Relaxed structures from a DFT study of SiCl2CH2CHCH2 adsorbed on Si-terminated NiSi2(111)

They can include metastable forms and reference structures, such as a clean host or a free molecule. Learned potentials proposed many of the starting structures, and made any amorphous part.

A slab (C3Cl2H5Ni36Si73), relaxed in rev-vdW-DF2 with the first 54 atoms held:
119
Lattice="11.5344 0 0 -5.7672 9.9891 0 0 0 27.5" pbc="T T F"
Si 0 2.22 6
Si 3.845 2.22 6
Si 7.69 2.22 6
Si -1.922 5.55 6
Si 1.922 5.55 6
Si 5.767 5.55 6
Si -3.845 8.879 6
Si 0 8.879 6
Si 3.845 8.879 6
Ni 1.922 1.11 6.785
Ni 5.767 1.11 6.785
Ni 9.612 1.11 6.785
Ni 0 4.44 6.785
Ni 3.845 4.44 6.785
Ni 7.69 4.44 6.785
Ni -1.922 7.769 6.785
Ni 1.922 7.769 6.785
Ni 5.767 7.769 6.785
Si 0 0 7.57
Si 3.845 0 7.57
Si 7.69 0 7.57
Si -1.922 3.33 7.57
Si 1.922 3.33 7.57
Si 5.767 3.33 7.57
Si -3.845 6.659 7.57
Si 0 6.659 7.57
Si 3.845 6.659 7.57
Si 1.922 1.11 9.139
Si 5.767 1.11 9.139
Si 9.612 1.11 9.139
Si 0 4.44 9.139
Si 3.845 4.44 9.139
Si 7.69 4.44 9.139
Si -1.922 7.769 9.139
Si 1.922 7.769 9.139
Si 5.767 7.769 9.139
Ni 0 0 9.924
Ni 3.845 0 9.924
Ni 7.69 0 9.924
Ni -1.922 3.33 9.924
Ni 1.922 3.33 9.924
Ni 5.767 3.33 9.924
Ni -3.845 6.659 9.924
Ni 0 6.659 9.924
Ni 3.845 6.659 9.924
Si 0 2.22 10.709
Si 3.845 2.22 10.709
Si 7.69 2.22 10.709
Si -1.922 5.55 10.709
Si 1.922 5.55 10.709
Si 5.767 5.55 10.709
Si -3.845 8.879 10.709
Si 0 8.879 10.709
Si 3.845 8.879 10.709
Si -1.89 3.317 12.281
Si 1.978 3.307 12.277
Si 5.78 3.307 12.273
Si -3.813 6.638 12.283
Si 0.033 6.637 12.284
Si 3.877 6.641 12.277
Si -5.725 9.973 12.279
Si -1.894 9.964 12.271
Si 1.939 9.974 12.277
Ni 0.069 2.208 13.035
Ni 7.69 2.21 13.036
Ni 3.885 2.17 13.101
Ni -1.89 5.532 13.06
Ni 1.973 5.524 13.058
Ni 5.788 5.524 13.053
Ni -3.811 8.863 13.057
Ni 0.024 8.866 13.052
Ni 3.876 8.859 13.055
Si 9.647 1.116 13.716
Si 1.945 7.748 13.814
Si 5.807 7.745 13.822
Si 1.956 1.076 13.912
Si 5.817 1.073 13.925
Si 0.043 4.422 13.853
Si 3.883 4.396 13.863
Si 7.718 4.423 13.854
Si -1.889 7.754 13.872
Si 0.092 2.203 15.447
Si 7.714 2.207 15.449
Si 3.897 8.886 15.442
Si 3.914 2.128 15.5
Si -1.863 5.513 15.45
Si 2 5.516 15.46
Si 5.817 5.51 15.45
Si -3.792 8.836 15.471
Si 0.047 8.839 15.466
Ni 9.668 1.185 15.923
Ni 1.971 7.747 16.079
Ni 5.811 7.741 16.093
Ni 1.952 1.037 16.243
Ni 0.081 4.425 16.155
Ni 3.912 4.354 16.156
Ni 7.731 4.429 16.161
Ni -1.874 7.723 16.174
Ni 5.875 1.03 16.264
Si -1.866 3.312 16.866
Si 1.972 3.284 16.909
Si 5.838 3.282 16.921
Si -3.828 6.647 16.904
Si 0.081 6.649 16.9
Si 3.898 6.622 16.866
Si -1.862 9.933 16.946
Si 2.204 9.942 17.006
Si 5.644 9.954 16.973
C 10.498 0.083 18.692
C 3.17 9.876 18.747
H 10.752 1.097 19.045
Si 3.495 6.967 19.149
H 8.523 0.782 19.247
H 5.216 9.368 19.39
H 1.659 8.513 19.554
C 2.753 8.653 19.589
Cl 2.167 5.524 19.856
Cl 5.264 6.68 20.222
H 3.015 8.818 20.652

A slab (C3Cl2H5Ni36Si73), relaxed in rev-vdW-DF2 with the first 54 atoms held:
119
Lattice="11.5344 0 0 -5.7672 9.9891 0 0 0 27.5" pbc="T T F"
Si 0 2.22 6
Si 3.845 2.22 6
Si 7.69 2.22 6
Si -1.922 5.55 6
Si 1.922 5.55 6
Si 5.767 5.55 6
Si -3.845 8.879 6
Si 0 8.879 6
Si 3.845 8.879 6
Ni 1.922 1.11 6.785
Ni 5.767 1.11 6.785
Ni 9.612 1.11 6.785
Ni 0 4.44 6.785
Ni 3.845 4.44 6.785
Ni 7.69 4.44 6.785
Ni -1.922 7.769 6.785
Ni 1.922 7.769 6.785
Ni 5.767 7.769 6.785
Si 0 0 7.57
Si 3.845 0 7.57
Si 7.69 0 7.57
Si -1.922 3.33 7.57
Si 1.922 3.33 7.57
Si 5.767 3.33 7.57
Si -3.845 6.659 7.57
Si 0 6.659 7.57
Si 3.845 6.659 7.57
Si 1.922 1.11 9.139
Si 5.767 1.11 9.139
Si 9.612 1.11 9.139
Si 0 4.44 9.139
Si 3.845 4.44 9.139
Si 7.69 4.44 9.139
Si -1.922 7.769 9.139
Si 1.922 7.769 9.139
Si 5.767 7.769 9.139
Ni 0 0 9.924
Ni 3.845 0 9.924
Ni 7.69 0 9.924
Ni -1.922 3.33 9.924
Ni 1.922 3.33 9.924
Ni 5.767 3.33 9.924
Ni -3.845 6.659 9.924
Ni 0 6.659 9.924
Ni 3.845 6.659 9.924
Si 0 2.22 10.709
Si 3.845 2.22 10.709
Si 7.69 2.22 10.709
Si -1.922 5.55 10.709
Si 1.922 5.55 10.709
Si 5.767 5.55 10.709
Si -3.845 8.879 10.709
Si 0 8.879 10.709
Si 3.845 8.879 10.709
Si 0.033 0.007 12.274
Si -1.897 3.314 12.28
Si 1.942 3.298 12.278
Si 5.801 3.31 12.281
Si -3.812 6.644 12.281
Si 0.03 6.628 12.276
Si 3.886 6.636 12.283
Si -1.894 9.976 12.262
Si 1.961 9.98 12.275
Ni -3.811 8.882 13.041
Ni 0.019 8.868 13.042
Ni 3.903 8.88 13.049
Ni 0.017 2.215 13.105
Ni 3.872 2.189 13.052
Ni 7.722 2.193 13.066
Ni -1.885 5.533 13.061
Ni 1.956 5.498 13.052
Ni 5.808 5.527 13.063
Si 1.96 7.748 13.672
Si 5.8 1.092 13.848
Si 3.889 4.403 13.833
Si -1.899 7.752 13.825
Si 5.82 7.755 13.822
Si 1.946 1.101 13.868
Si 9.636 1.096 13.91
Si 0.023 4.433 13.916
Si 7.742 4.409 13.866
Si 3.906 2.159 15.432
Si 0.093 8.818 15.422
Si -3.777 8.874 15.419
Si 0.009 2.219 15.504
Si 7.736 2.186 15.482
Si -1.87 5.529 15.479
Si 1.983 5.465 15.47
Si 5.847 5.508 15.455
Si 3.935 8.87 15.46
Ni 2.063 7.676 15.872
Ni 5.829 1.043 16.146
Ni 3.927 4.356 16.123
Ni -1.865 7.754 16.105
Ni 5.87 7.753 16.106
Ni 1.95 1.104 16.176
Ni 9.619 1.067 16.243
Ni 7.749 4.405 16.175
Ni 0.041 4.464 16.254
Si 3.931 6.61 16.784
Si 1.982 3.321 16.911
Si 5.826 3.262 16.901
Si -3.765 6.649 16.886
Si -5.724 9.948 16.907
Si -1.883 9.966 16.869
Si -1.881 3.309 16.954
Si 0.166 6.815 16.989
Si 1.909 9.764 16.973
C 0.425 7.801 18.68
C 1.492 8.946 18.727
H -0.574 8.218 18.877
Si 3.66 6.951 19.082
H 1.027 9.79 19.273
H 3.527 9.356 19.432
H 0.622 7.076 19.486
C 2.766 8.558 19.507
Cl 2.631 5.329 19.9
Cl 5.489 7.003 20.07
H 2.523 8.464 20.583
